Relaxed point defects in NiNb3Si3 (Immm)

Each is one defect in a periodic cell, named by the atoms that it adds and removes. Nearby atoms may have rearranged, and its site needn't be the most stable one. Unless it was free, the lattice is the bulk crystal's, which may come from another functional.

One interstitial He atom (HeNb12Ni4Si12), relaxed in r2SCAN with the lattice free:
29
Lattice="0 -5.0454 -3.6059 -11.6139 -12.614 -5.4084 23.2277 25.2286 3.604" pbc="T T T"
Si -3.873 -8.9 -7.26
Ni -3.899 -7.57 -5.456
Si 7.749 3.707 -5.457
Nb -2.353 -5.047 -5.433
Si -0.013 -3.788 -5.374
Nb -6.204 -7.571 -3.655
Si -3.873 -6.24 -3.653
Nb -1.544 -2.509 -3.654
Nb 1.518 -2.509 -3.654
Si 3.839 1.183 -3.654
Nb 6.178 2.52 -3.656
Ni 7.715 5.044 -3.654
Nb 9.261 7.568 -3.678
Si 11.601 8.827 -3.738
Ni 3.873 2.521 -1.851
Si 7.749 6.382 -1.851
He 11.601 7.567 -1.851
Nb 10.07 10.074 -1.851
Nb 13.132 10.074 -1.851
Si 15.462 13.805 -1.852
Nb 17.792 15.137 -1.85
Si -0.013 -1.262 -1.767
Nb 2.327 -0.002 -1.827
Nb 5.41 5.045 -1.849
Si 11.601 11.353 -0.131
Nb 13.941 12.613 -0.072
Si 3.839 3.859 -0.048
Ni 15.488 15.136 -0.049
Si 15.462 16.466 1.755
